Relaxed point defects in Cu2CdSnSe4 (I-42m)

Each is one defect in a periodic cell, named by the atoms that it adds and removes. Nearby atoms may have rearranged, and its site needn't be the most stable one. Unless it was free, the lattice is the bulk crystal's, which may come from another functional.

One Cd vacancy (Cd5Cu12Se24Sn6, charge -2), relaxed in r2SCAN:
47
Lattice="2.9263 -8.7788 -5.7338 2.9263 8.7788 -5.7338 8.7788 -2.9263 5.7338" pbc="T T T"
Cu 5.904 -2.881 -8.707
Cu 8.74 -0.078 -8.67
Cu 5.787 2.882 -8.664
Se 7.26 -4.403 -7.358
Se 4.428 -1.435 -7.369
Se 10.292 -1.41 -7.354
Se 7.29 1.417 -7.37
Se 4.45 4.43 -7.349
Sn 5.796 -5.903 -5.807
Cd 8.801 -2.929 -5.758
Sn 5.843 0.011 -5.753
Cd 2.928 -2.934 -5.74
Sn 11.756 -0.063 -5.663
Cd 8.769 2.921 -5.73
Cd 2.932 2.954 -5.743
Sn 5.781 5.904 -5.659
Se 4.314 7.4 -4.267
Se 13.238 -1.533 -4.248
Se 7.254 -7.269 -4.136
Se 4.433 -4.44 -4.136
Se 10.286 -4.442 -4.141
Se 7.279 -1.425 -4.138
Se 4.409 1.422 -4.116
Se 10.294 1.454 -4.117
Se 7.303 4.446 -4.12
Cu 8.783 -5.882 -2.871
Cu 5.844 -2.93 -2.857
Cu 11.754 -2.878 -2.946
Cu 8.784 0.014 -2.867
Cu 5.848 2.946 -2.87
Cu 2.871 0.052 -2.792
Cu 11.655 2.975 -2.786
Cu 8.835 5.791 -2.783
Se 10.207 -7.382 -1.595
Se 7.363 -4.356 -1.611
Se 4.339 -1.515 -1.584
Se 10.224 -1.512 -1.627
Se 7.344 1.504 -1.593
Se 1.399 1.389 -1.477
Se 10.334 4.466 -1.466
Sn 8.851 2.988 -0.064
Sn 8.782 -2.914 0.015
Cd 5.839 -0.001 0.015
Se 10.213 -4.354 1.618
Se 7.349 -1.497 1.628
Se 10.179 1.491 1.605
Cu 8.855 -0.062 2.93

One Sn vacancy (Cd6Cu12Se24Sn5, charge -4), relaxed in r2SCAN:
47
Lattice="2.9263 -8.7788 -5.7338 2.9263 8.7788 -5.7338 8.7788 -2.9263 5.7338" pbc="T T T"
Cd 5.845 0.002 -11.38
Cu 8.708 0.077 -8.551
Cu 5.727 -2.865 -8.477
Cu 5.952 2.868 -8.523
Se 7.29 -4.408 -7.345
Se 10.251 -1.427 -7.349
Se 7.147 1.278 -7.263
Se 4.43 4.397 -7.325
Se 4.58 -1.231 -7.236
Cd 3.104 -2.757 -5.865
Cd 8.63 2.764 -5.851
Sn 5.84 -5.802 -5.741
Cd 8.607 -2.782 -5.602
Cd 3.071 2.77 -5.597
Se 7.294 -7.285 -4.176
Se 10.271 -4.368 -4.155
Se 7.126 -1.275 -4.224
Se 4.566 1.282 -4.213
Se 4.403 -4.399 -4.131
Se 13.117 -1.388 -4.092
Se 10.26 1.42 -4.13
Se 7.283 4.399 -4.134
Se 4.422 7.247 -4.076
Cu 5.983 -2.898 -2.953
Cu 8.784 -5.832 -2.89
Cu 8.728 -0.113 -2.95
Cu 2.974 0.095 -2.95
Cu 5.756 2.871 -2.949
Cu 11.716 2.899 -2.859
Cu 8.757 5.848 -2.86
Cu 11.775 -2.988 -2.797
Se 4.354 -1.531 -1.673
Se 7.375 1.503 -1.684
Se 10.226 -7.307 -1.588
Se 7.331 -4.392 -1.566
Se 10.235 -1.491 -1.598
Se 1.471 1.486 -1.579
Se 10.213 4.347 -1.57
Cd 5.853 0.008 -0.098
Sn 8.771 -8.774 -0.013
Sn 2.931 -2.918 -0.001
Sn 8.814 -2.945 -0.024
Sn 8.737 2.898 0.023
Se 10.219 -4.365 1.619
Se 7.342 -1.495 1.577
Se 10.239 1.496 1.587
Cu 8.774 0.022 2.861

One Sn vacancy (Cd6Cu12Se24Sn5, charge -2, atomic moments summing to 1.6 μB), relaxed in r2SCAN:
47
Lattice="2.9263 -8.7788 -5.7338 2.9263 8.7788 -5.7338 8.7788 -2.9263 5.7338" pbc="T T T"
Cd 5.847 -0.004 -11.406
Cu 5.717 -2.879 -8.521
Cu 8.721 0.086 -8.549
Cu 5.951 2.883 -8.519
Se 7.261 -4.401 -7.355
Se 10.253 -1.424 -7.347
Se 7.158 1.296 -7.272
Se 4.425 4.4 -7.339
Se 4.582 -1.265 -7.24
Cd 3.075 -2.78 -5.867
Cd 8.644 2.787 -5.842
Sn 5.844 -5.833 -5.738
Sn 5.844 5.849 -5.729
Cd 8.634 -2.79 -5.64
Cd 3.057 2.778 -5.637
Se 7.29 -7.288 -4.151
Se 10.266 -4.375 -4.152
Se 7.151 -1.306 -4.177
Se 4.551 1.324 -4.161
Se 4.408 -4.414 -4.13
Se 13.122 -1.407 -4.099
Se 10.263 1.432 -4.139
Se 7.285 4.408 -4.135
Se 4.421 7.257 -4.083
Cu 8.791 -5.825 -2.885
Cu 5.957 -2.912 -2.938
Cu 8.742 -0.095 -2.949
Cu 2.973 0.086 -2.925
Cu 5.765 2.904 -2.913
Cu 11.721 2.909 -2.866
Cu 8.757 5.858 -2.866
Cu 11.772 -3.007 -2.789
Se 10.216 -7.323 -1.594
Se 7.329 -4.386 -1.587
Se 4.346 -1.533 -1.648
Se 10.231 -1.506 -1.619
Se 1.477 1.487 -1.6
Se 7.378 1.514 -1.643
Se 10.215 4.356 -1.594
Cd 5.857 0.002 -0.07
Sn 8.773 -8.779 -0.005
Sn 8.796 -2.94 -0.017
Sn 8.764 2.924 0.012
Se 10.222 -4.364 1.599
Se 7.347 -1.493 1.586
Se 10.233 1.479 1.57
Cu 8.774 0.029 2.864

One Sn vacancy (Cd6Cu12Se24Sn5, charge -3, atomic moments summing to 0.8 μB), relaxed in r2SCAN:
47
Lattice="2.9263 -8.7788 -5.7338 2.9263 8.7788 -5.7338 8.7788 -2.9263 5.7338" pbc="T T T"
Cd 5.851 0.004 -11.392
Cu 5.709 -2.869 -8.498
Cu 8.702 0.096 -8.548
Cu 5.974 2.861 -8.521
Se 7.272 -4.396 -7.355
Se 10.247 -1.417 -7.359
Se 4.44 4.389 -7.335
Se 4.568 -1.245 -7.233
Se 7.134 1.265 -7.236
Cd 3.088 -2.775 -5.865
Cd 8.629 2.774 -5.86
Sn 5.842 -5.819 -5.744
Sn 5.844 5.852 -5.723
Cd 8.62 -2.774 -5.637
Cd 3.073 2.768 -5.629
Se 7.293 -7.284 -4.17
Se 10.262 -4.365 -4.161
Se 7.145 -1.295 -4.181
Se 4.557 1.308 -4.166
Se 4.407 -4.408 -4.139
Se 13.127 -1.388 -4.095
Se 10.266 1.433 -4.143
Se 7.286 4.403 -4.135
Se 4.42 7.256 -4.074
Cu 8.786 -5.828 -2.891
Cu 5.968 -2.909 -2.945
Cu 8.739 -0.094 -2.947
Cu 2.973 0.081 -2.935
Cu 5.766 2.889 -2.917
Cu 11.72 2.898 -2.855
Cu 8.757 5.855 -2.863
Cu 11.778 -2.995 -2.806
Se 4.344 -1.544 -1.652
Se 7.383 1.512 -1.652
Se 10.218 -7.313 -1.596
Se 7.331 -4.39 -1.58
Se 10.236 -1.499 -1.616
Se 1.475 1.486 -1.595
Se 10.219 4.356 -1.581
Cd 5.849 0.002 -0.086
Sn 8.773 -8.777 -0.013
Sn 8.803 -2.946 -0.021
Sn 8.758 2.918 0.02
Se 10.216 -4.37 1.609
Se 7.345 -1.492 1.577
Se 10.24 1.481 1.573
Cu 8.772 0.025 2.862

One Sn vacancy (Cd6Cu12Se24Sn5, charge -1, atomic moments summing to 0.8 μB), relaxed in r2SCAN:
47
Lattice="2.9263 -8.7788 -5.7338 2.9263 8.7788 -5.7338 8.7788 -2.9263 5.7338" pbc="T T T"
Cd 5.851 -0.002 -11.412
Cu 8.72 0.092 -8.553
Cu 5.712 -2.879 -8.535
Cu 5.962 2.886 -8.518
Se 7.25 -4.393 -7.36
Se 10.247 -1.421 -7.349
Se 7.155 1.292 -7.264
Se 4.426 4.393 -7.338
Se 4.578 -1.274 -7.243
Cd 3.069 -2.785 -5.858
Cd 8.641 2.791 -5.833
Sn 5.841 -5.84 -5.742
Cd 8.633 -2.786 -5.65
Sn 5.843 5.843 -5.721
Cd 3.056 2.774 -5.645
Se 10.262 -4.375 -4.155
Se 7.152 -1.304 -4.161
Se 7.287 -7.284 -4.149
Se 4.413 -4.415 -4.13
Se 13.126 -1.405 -4.102
Se 4.557 1.326 -4.149
Se 10.262 1.431 -4.135
Se 7.282 4.408 -4.128
Se 4.42 7.26 -4.085
Cu 8.793 -5.82 -2.885
Cu 5.955 -2.905 -2.934
Cu 8.743 -0.096 -2.938
Cu 2.984 0.087 -2.919
Cu 5.763 2.906 -2.903
Cu 8.757 5.863 -2.869
Cu 11.778 -3.016 -2.802
Se 10.215 -7.322 -1.601
Se 7.323 -4.389 -1.595
Se 4.342 -1.538 -1.638
Se 10.239 -1.52 -1.629
Se 1.478 1.486 -1.613
Se 7.379 1.518 -1.633
Se 10.22 4.361 -1.601
Cd 5.856 0 -0.064
Sn 8.773 -8.774 -0.007
Sn 8.788 -2.944 -0.016
Sn 8.775 2.934 0.005
Se 10.224 -4.362 1.599
Se 7.348 -1.493 1.585
Se 10.231 1.475 1.566
Cu 8.799 -5.871 2.869
Cu 8.774 0.03 2.865

One interstitial Se atom (Cd6Cu12Se25Sn6, charge -2), loosely relaxed in r2SCAN:
49
Lattice="2.9263 -8.7788 -5.7338 2.9263 8.7788 -5.7338 8.7788 -2.9263 5.7338" pbc="T T T"
Cu 8.769 -0.046 -8.587
Cu 5.92 2.815 -8.626
Cu 5.937 -3.03 -8.51
Se 4.458 -1.42 -7.419
Se 10.312 -1.447 -7.376
Se 4.547 4.42 -7.444
Se 7.296 1.356 -7.283
Se 7.314 -4.534 -7.25
Sn 5.848 -5.928 -5.688
Cd 8.872 -3 -5.725
Sn 5.795 -0.058 -5.701
Cd 8.666 2.833 -5.554
Se 7.246 -1.532 -4.193
Se 10.338 1.341 -4.152
Se 4.328 1.415 -4.211
Se 7.284 -7.312 -4.055
Se 11.648 -5.828 -4.12
Se 4.407 -4.443 -4.143
Se 13.118 -1.49 -4.095
Se 7.197 4.441 -4.071
Se 4.42 7.203 -4.062
Se 9.804 -4.089 -3.553
Cu 8.778 -0.106 -3.045
Cu 5.783 2.816 -2.887
Cu 5.789 -2.917 -2.84
Cu 2.929 -0.021 -2.848
Cu 11.648 -2.775 -2.723
Cu 8.518 -5.875 -2.581
Se 7.361 1.357 -1.816
Se 10.404 4.269 -1.849
Se 10.235 -7.397 -1.704
Se 4.397 -1.436 -1.554
Se 10.151 -1.349 -1.518
Se 7.112 -4.345 -1.39
Se 1.488 1.277 -1.396
Sn 8.035 3.696 -0.757
Sn 8.85 -8.816 -0.055
Cd 11.75 -5.89 -0.13
Cd 11.757 0.145 -0.105
Sn 2.935 -2.9 -0.015
Sn 8.761 -2.894 0.001
Cd 5.98 0.147 0.016
Cd 11.528 5.605 0.084
Se 10.302 -4.354 1.486
Se 7.371 -1.453 1.617
Se 10.499 1.145 1.847
Cu 8.949 -5.946 2.664
Cu 5.927 -2.947 2.838
Cu 8.904 -0.23 2.995

One interstitial Se atom (Cd6Cu12Se25Sn6, charge -1, atomic moments summing to 0.8 μB), loosely relaxed in r2SCAN:
49
Lattice="2.9263 -8.7788 -5.7338 2.9263 8.7788 -5.7338 8.7788 -2.9263 5.7338" pbc="T T T"
Cu 8.775 -0.043 -8.596
Cu 5.909 2.833 -8.617
Cu 5.929 -3.05 -8.532
Se 4.468 -1.441 -7.377
Se 10.319 -1.446 -7.39
Se 4.52 4.419 -7.429
Se 7.326 -4.531 -7.272
Se 7.291 1.358 -7.299
Sn 5.845 -5.911 -5.682
Cd 8.844 -2.951 -5.744
Sn 5.809 -0.039 -5.701
Cd 8.671 2.835 -5.584
Se 7.235 -1.51 -4.178
Se 4.346 1.413 -4.196
Se 7.291 -7.296 -4.06
Se 11.719 -5.814 -4.126
Se 4.413 -4.439 -4.124
Se 13.127 -1.487 -4.102
Se 10.324 1.352 -4.144
Se 7.21 4.442 -4.096
Se 4.414 7.21 -4.072
Se 9.834 -4.093 -3.59
Cu 8.778 -0.104 -3.023
Cu 5.819 2.821 -2.902
Cu 5.794 -2.916 -2.829
Cu 2.937 -0.017 -2.844
Cu 11.663 -2.818 -2.737
Cu 8.56 -5.873 -2.604
Se 10.373 4.278 -1.851
Se 7.37 1.362 -1.787
Se 10.213 -7.411 -1.634
Se 4.384 -1.449 -1.554
Se 10.142 -1.401 -1.544
Se 7.134 -4.351 -1.411
Se 1.5 1.3 -1.414
Sn 8.031 3.694 -0.757
Cd 11.738 -5.89 -0.083
Cd 11.757 0.086 -0.112
Sn 8.814 -8.833 -0.023
Sn 2.924 -2.905 -0.016
Sn 8.743 -2.92 0.019
Cd 5.944 0.128 0.007
Cd 11.548 5.626 0.055
Se 10.29 -4.344 1.514
Se 7.376 -1.438 1.605
Se 10.479 1.127 1.844
Cu 8.937 -5.938 2.676
Cu 5.928 -2.945 2.807
Cu 8.869 -0.205 3.03

One interstitial Cd atom (Cd7Cu12Se24Sn6, charge +2), relaxed in r2SCAN:
49
Lattice="2.9263 -8.7788 -5.7338 2.9263 8.7788 -5.7338 8.7788 -2.9263 5.7338" pbc="T T T"
Cu 5.861 2.92 -8.594
Cu 5.969 -2.82 -8.481
Se 10.245 -1.395 -7.359
Se 7.262 1.412 -7.356
Se 4.443 4.424 -7.372
Se 7.307 -4.406 -7.32
Se 4.42 -1.436 -7.301
Cd 2.968 -8.703 -5.759
Sn 5.838 -5.833 -5.756
Cd 2.936 -3 -5.752
Cd 8.756 -2.848 -5.72
Sn 5.882 -0.01 -5.722
Cd 3.142 2.914 -5.709
Cd 8.761 2.856 -5.733
Sn 5.833 5.851 -5.73
Se 7.288 4.411 -4.158
Se 4.426 7.32 -4.154
Se 7.248 -7.258 -4.123
Se 4.425 -4.448 -4.126
Se 10.213 -4.353 -4.066
Se 7.28 -1.408 -4.07
Se 13.156 -1.397 -4.145
Se 4.433 1.356 -4.071
Se 10.277 1.406 -4.115
Cu 11.846 -2.988 -2.979
Cu 5.747 3.01 -2.993
Cu 5.833 -8.759 -2.883
Cu 8.777 -5.887 -2.86
Cu 5.864 -2.963 -2.908
Cu 11.709 2.888 -2.887
Cu 2.898 -0.041 -2.826
Cu 8.78 0.016 -2.805
Cu 8.649 5.781 -2.743
Se 7.297 -4.437 -1.666
Se 4.341 -1.569 -1.66
Se 1.512 1.534 -1.677
Se 10.285 4.414 -1.675
Se 10.21 -7.382 -1.645
Se 10.257 -1.615 -1.575
Se 7.312 1.634 -1.585
Sn 8.772 -8.782 -0.015
Sn 8.766 -3.189 -0.004
Cd 5.639 -0.007 -0.026
Cd 8.79 0.018 0.003
Sn 8.781 3.21 -0.001
Se 10.254 -4.434 1.643
Se 7.297 -1.611 1.572
Se 10.267 1.657 1.584
Cu 8.79 0.018 2.781

One interstitial Cd atom (Cd7Cu12Se24Sn6, charge +1, atomic moments summing to 0.7 μB), relaxed in r2SCAN:
49
Lattice="2.9263 -8.7788 -5.7338 2.9263 8.7788 -5.7338 8.7788 -2.9263 5.7338" pbc="T T T"
Cu 5.863 2.915 -8.593
Cu 5.995 -2.825 -8.46
Se 10.239 -1.397 -7.357
Se 4.428 4.412 -7.383
Se 7.339 -4.42 -7.31
Se 4.429 -1.424 -7.328
Se 7.265 1.412 -7.344
Sn 5.861 -5.841 -5.753
Cd 2.958 -2.997 -5.788
Cd 8.784 -2.878 -5.703
Sn 5.877 -0.023 -5.721
Cd 3.121 2.929 -5.68
Cd 8.749 2.855 -5.697
Sn 5.815 5.836 -5.733
Se 7.261 -7.269 -4.116
Se 4.424 -4.453 -4.138
Se 7.267 -1.441 -4.093
Se 13.167 -1.406 -4.149
Se 4.416 1.334 -4.095
Se 10.272 1.39 -4.101
Se 7.274 4.425 -4.145
Se 4.428 7.317 -4.146
Se 10.156 -4.289 -3.973
Cu 11.823 -2.948 -2.961
Cu 5.732 2.993 -3.025
Cu 5.833 -8.755 -2.881
Cu 5.856 -2.976 -2.897
Cu 8.761 -5.88 -2.84
Cu 2.892 -0.054 -2.826
Cu 8.747 -0.005 -2.815
Cu 8.667 5.841 -2.794
Se 10.324 4.488 -1.778
Se 10.211 -7.391 -1.652
Se 4.324 -1.587 -1.653
Se 7.236 1.559 -1.654
Se 7.275 -4.439 -1.623
Se 10.236 -1.583 -1.557
Se 1.528 1.509 -1.639
Cd 5.65 0.009 -0.071
Sn 8.774 -8.785 -0.012
Sn 8.768 -3.156 -0.003
Cd 0.023 0.035 -0.044
Cd 8.793 0.132 0.004
Sn 8.799 3.244 0.016
Se 7.318 -1.568 1.544
Se 10.274 -4.441 1.6
Se 10.36 1.552 1.681
Cu 8.786 -5.884 2.828
Cu 8.813 -0.005 2.805

One interstitial Sn atom (Cd6Cu12Se24Sn7, charge +2), relaxed in r2SCAN:
49
Lattice="2.9263 -8.7788 -5.7338 2.9263 8.7788 -5.7338 8.7788 -2.9263 5.7338" pbc="T T T"
Cu 5.901 -2.929 -8.55
Cu 8.754 -0.015 -8.551
Cu 5.84 2.918 -8.563
Se 7.33 -4.431 -7.351
Se 10.284 -1.423 -7.351
Se 4.484 -1.419 -7.334
Se 7.3 1.449 -7.335
Se 4.415 4.406 -7.345
Sn 5.836 -5.758 -5.753
Cd 2.989 -8.734 -5.672
Cd 8.753 -2.893 -5.739
Sn 5.884 0.031 -5.723
Cd 2.955 2.889 -5.744
Cd 8.767 2.919 -5.692
Sn 5.814 5.819 -5.714
Cd 3.076 -2.808 -5.628
Sn 11.634 -0.081 -5.622
Se 7.181 -7.269 -4.138
Se 4.422 -4.447 -4.086
Se 10.35 -4.341 -4.134
Se 7.297 -1.404 -4.115
Se 13.156 -1.442 -4.081
Se 4.467 1.458 -4.115
Se 10.286 1.454 -4.084
Se 7.29 4.445 -4.11
Se 4.445 7.281 -4.104
Cu 5.879 -2.925 -2.94
Cu 2.957 0.029 -2.938
Cu 8.778 0.029 -2.878
Cu 5.912 2.921 -2.854
Cu 11.748 -2.917 -2.793
Cu 8.76 5.851 -2.839
Cu 8.664 -5.766 -2.745
Se 4.248 -1.619 -1.741
Se 10.373 4.469 -1.727
Se 7.282 -4.296 -1.565
Se 10.219 -1.478 -1.635
Se 1.587 1.461 -1.581
Se 7.426 1.543 -1.646
Se 10.219 -7.319 -1.342
Cd 5.631 -0.109 -0.253
Sn 8.954 3.109 -0.147
Sn 8.841 -2.933 -0.043
Se 10.229 -4.318 1.601
Se 7.319 -1.556 1.552
Sn 7.246 1.383 1.619
Se 10.285 1.564 1.579
Cu 8.861 -5.859 2.826
Cu 8.851 -0.127 2.977

One interstitial Sn atom (Cd6Cu12Se24Sn7, charge +1, atomic moments summing to 0.7 μB), relaxed in r2SCAN:
49
Lattice="2.9263 -8.7788 -5.7338 2.9263 8.7788 -5.7338 8.7788 -2.9263 5.7338" pbc="T T T"
Cu 5.841 2.906 -8.568
Cu 5.902 -2.95 -8.546
Cu 8.751 -0.014 -8.549
Se 4.494 -1.412 -7.352
Se 7.337 -4.441 -7.323
Se 10.265 -1.434 -7.334
Se 7.297 1.444 -7.32
Se 4.407 4.395 -7.347
Cd 2.974 -8.756 -5.681
Sn 5.854 -5.792 -5.736
Cd 8.76 -2.924 -5.704
Cd 3.081 -2.845 -5.69
Sn 5.881 0.017 -5.712
Cd 2.941 2.88 -5.73
Cd 8.751 2.915 -5.659
Sn 5.801 5.812 -5.711
Sn 11.631 -0.08 -5.621
Se 7.206 -7.3 -4.136
Se 4.419 -4.457 -4.099
Se 13.145 -1.457 -4.077
Se 7.285 -1.422 -4.111
Se 4.457 1.442 -4.121
Se 10.278 1.439 -4.067
Se 7.263 4.444 -4.091
Se 4.433 7.272 -4.095
Se 10.245 -4.301 -4.016
Cu 5.863 -2.938 -2.923
Cu 2.933 0.036 -2.927
Cu 8.759 0.014 -2.87
Cu 11.73 -2.904 -2.771
Cu 5.89 2.904 -2.844
Cu 8.662 -5.759 -2.739
Se 10.472 4.596 -1.885
Se 4.228 -1.623 -1.733
Se 10.197 -1.473 -1.608
Se 1.571 1.462 -1.56
Se 7.408 1.527 -1.644
Se 7.256 -4.311 -1.532
Se 10.198 -7.348 -1.369
Cd 5.68 -0.111 -0.294
Sn 9.068 3.219 -0.171
Sn 8.82 -2.935 -0.026
Se 7.32 -1.501 1.526
Sn 7.318 1.492 1.531
Se 10.268 -4.335 1.552
Se 10.335 1.458 1.661
Cu 8.879 -5.863 2.802
Cu 5.82 -2.881 2.85
Cu 8.878 -0.081 2.953

Se in place of one Cu atom (Cd6Cu11Se25Sn6, charge +3), loosely relaxed in r2SCAN:
48
Lattice="2.9263 -8.7788 -5.7338 2.9263 8.7788 -5.7338 8.7788 -2.9263 5.7338" pbc="T T T"
Cu 5.884 -2.907 -8.608
Cu 8.772 -0.041 -8.587
Se 10.255 -1.467 -7.384
Se 4.485 -1.45 -7.325
Se 7.343 1.333 -7.323
Se 4.068 4.586 -7.209
Sn 5.958 -5.885 -5.788
Cd 8.81 -2.96 -5.737
Sn 5.957 -0.034 -5.725
Cd 8.778 2.826 -5.742
Cd 2.864 2.758 -5.553
Se 4.683 -4.218 -4.277
Se 12.902 -1.564 -4.186
Se 7.293 -7.321 -4.13
Se 10.263 -4.465 -4.096
Se 7.381 -1.437 -4.098
Se 4.537 1.383 -4.082
Se 10.285 1.433 -4.074
Se 7.347 4.411 -4.141
Se 4.471 7.233 -4.138
Se 2.369 -5.373 -3.35
Cu 2.937 0.023 -2.892
Cu 5.967 2.938 -2.864
Cu 8.772 -5.904 -2.843
Cu 5.999 -2.849 -2.789
Cu 8.829 0.002 -2.819
Cu 11.65 -3.063 -2.724
Se 4.362 -1.523 -1.654
Se 4.42 4.339 -1.672
Se 10.226 -7.391 -1.608
Se 7.355 -4.425 -1.585
Se 1.518 1.49 -1.627
Se 7.384 1.479 -1.593
Se 10.208 -1.535 -1.547
Se 10.136 4.459 -1.521
Sn 8.681 -8.735 -0.06
Cd 11.678 -5.825 -0.031
Sn 2.985 -2.958 -0.01
Sn 8.752 -2.974 0.008
Cd 0.099 -0.007 0.021
Cd 5.861 -0.029 -0.015
Sn 8.785 2.904 0.04
Se 10.199 -4.343 1.62
Se 7.366 -1.501 1.599
Se 10.216 1.503 1.662
Cu 5.86 -2.897 2.843
Cu 8.613 -5.674 2.856
Cu 8.79 -0.043 2.868

Se in place of one Cu atom (Cd6Cu11Se25Sn6, charge +1), relaxed in r2SCAN:
48
Lattice="2.9263 -8.7788 -5.7338 2.9263 8.7788 -5.7338 8.7788 -2.9263 5.7338" pbc="T T T"
Cu 5.827 -2.96 -8.601
Se 4.386 -1.471 -7.372
Se 10.26 -1.525 -7.388
Se 7.239 -4.469 -7.35
Se 4.23 4.644 -7.298
Se 7.572 1.146 -7.223
Sn 5.816 -5.926 -5.77
Cd 8.775 -2.993 -5.751
Cd 14.53 -2.906 -5.741
Sn 5.823 -0.079 -5.734
Sn 11.647 -0.088 -5.744
Se 4.616 -4.157 -4.172
Se 13.035 -1.474 -4.155
Se 4.444 1.434 -4.163
Se 4.335 7.28 -4.154
Se 7.261 -7.273 -4.117
Se 10.229 -4.505 -4.131
Se 7.371 -1.393 -4.149
Se 10.28 1.413 -4.149
Se 7.21 4.416 -4.124
Cu 5.942 -8.941 -3.022
Cu 11.671 -3.005 -2.943
Cu 2.939 0.023 -2.9
Cu 8.767 5.805 -2.917
Cu 8.754 -5.896 -2.826
Cu 6.02 -2.765 -2.78
Cu 8.831 0.006 -2.842
Cu 5.841 2.903 -2.839
Se 3.418 -5.391 -2.335
Se 10.163 -7.431 -1.612
Se 7.369 -4.355 -1.593
Se 4.361 -1.46 -1.619
Se 10.224 -1.543 -1.644
Se 1.461 1.446 -1.635
Se 7.352 1.472 -1.634
Se 10.161 4.339 -1.629
Cd 11.567 -5.84 -0.062
Cd 5.862 -5.795 0.049
Sn 2.929 -2.85 0.023
Sn 8.762 -2.888 -0.005
Cd 11.651 -0.054 0.002
Cd 5.856 0.031 0.006
Sn 8.757 2.893 -0.009
Se 10.197 -4.311 1.599
Se 7.319 -1.5 1.607
Se 10.188 1.469 1.605
Cu 8.668 -5.768 2.75
Cu 8.776 -0.035 2.866

Cu in place of one Se atom (Cd6Cu13Se23Sn6, charge -1), relaxed in r2SCAN:
48
Lattice="2.9263 -8.7788 -5.7338 2.9263 8.7788 -5.7338 8.7788 -2.9263 5.7338" pbc="T T T"
Se 7.159 -1.163 -9.508
Cu 5.785 -2.884 -8.442
Cu 6.851 0.987 -8.161
Se 7.323 -4.429 -7.38
Se 10.36 -1.522 -7.323
Se 4.352 4.537 -7.303
Se 4.295 -1.551 -7.115
Cd 8.309 2.432 -6.382
Sn 5.955 0.099 -5.914
Sn 5.879 -5.863 -5.769
Cd 8.763 -2.904 -5.715
Cd 2.936 2.92 -5.735
Sn 11.733 -0.063 -5.514
Sn 5.847 5.94 -5.524
Se 10.045 1.557 -4.329
Se 7.438 4.201 -4.347
Se 7.246 -1.381 -4.167
Se 4.467 1.4 -4.188
Se 7.394 -7.219 -4.14
Se 4.506 -4.422 -4.08
Se 10.302 -4.371 -4.089
Se 13.416 -1.605 -3.81
Cu 5.899 2.958 -2.97
Cu 8.735 5.721 -2.991
Cu 6.181 -8.829 -2.947
Cu 2.847 -5.571 -2.903
Cu 2.955 -0.028 -2.931
Cu 8.786 0.046 -2.946
Cu 11.542 2.859 -2.947
Cu 8.828 -5.773 -2.78
Cu 5.929 -2.896 -2.829
Cu 11.733 -2.965 -2.689
Se 1.524 1.494 -1.67
Se 10.157 -7.413 -1.567
Se 7.265 -4.426 -1.574
Se 4.349 -1.516 -1.628
Se 10.172 -1.474 -1.62
Se 7.346 1.517 -1.609
Se 10.187 4.345 -1.576
Cd 5.878 -0.043 -0.066
Sn 8.729 -2.955 -0.024
Sn 8.757 2.927 0.038
Cd 11.558 -5.959 0.123
Se 7.334 -1.51 1.611
Se 10.233 1.524 1.628
Se 10.115 -4.355 1.656
Cu 8.762 0.021 2.861
Cd 8.799 -2.916 5.676

Cu in place of one Se atom (Cd6Cu13Se23Sn6, charge -3), relaxed in r2SCAN:
48
Lattice="2.9263 -8.7788 -5.7338 2.9263 8.7788 -5.7338 8.7788 -2.9263 5.7338" pbc="T T T"
Se 7.25 -1.119 -9.521
Cu 5.801 -2.824 -8.504
Cu 6.756 0.969 -8.17
Se 7.327 -4.39 -7.426
Se 10.328 -1.486 -7.392
Se 4.407 4.493 -7.3
Se 4.234 -1.578 -7.152
Sn 5.851 0.143 -5.874
Sn 5.901 -5.829 -5.783
Cd 8.738 -2.842 -5.755
Cd 2.986 2.925 -5.699
Sn 11.647 -0.079 -5.471
Sn 5.852 5.801 -5.379
Se 7.536 4.014 -4.398
Se 9.985 1.625 -4.332
Se 7.451 -7.208 -4.221
Se 4.54 -4.329 -4.145
Se 10.296 -4.329 -4.129
Se 7.242 -1.391 -4.146
Se 4.343 1.386 -4.043
Se 13.465 -1.568 -3.827
Cu 8.8 0.044 -2.96
Cu 5.898 2.941 -2.976
Cu 8.67 5.657 -3.017
Cu 2.956 -5.538 -2.922
Cu 11.55 2.821 -2.925
Cu 8.851 -5.777 -2.82
Cu 5.94 -2.887 -2.785
Cu 2.909 -0.106 -2.787
Cu 6.126 -8.539 -2.726
Cu 11.75 -2.931 -2.738
Se 10.105 -7.448 -1.556
Se 7.353 -4.392 -1.558
Se 10.223 -1.424 -1.625
Se 1.487 1.517 -1.635
Se 7.351 1.493 -1.6
Se 10.195 4.345 -1.57
Se 4.305 -1.61 -1.524
Cd 5.521 -6.492 -0.963
Cd 5.87 -0.083 -0.079
Sn 8.789 -2.931 -0.031
Cd 0.036 -0.007 -0.022
Sn 8.743 2.933 0.033
Cd 11.517 -5.969 0.079
Se 7.321 -1.553 1.61
Se 10.216 1.535 1.628
Se 10.117 -4.372 1.677
Cu 8.721 0.012 2.855
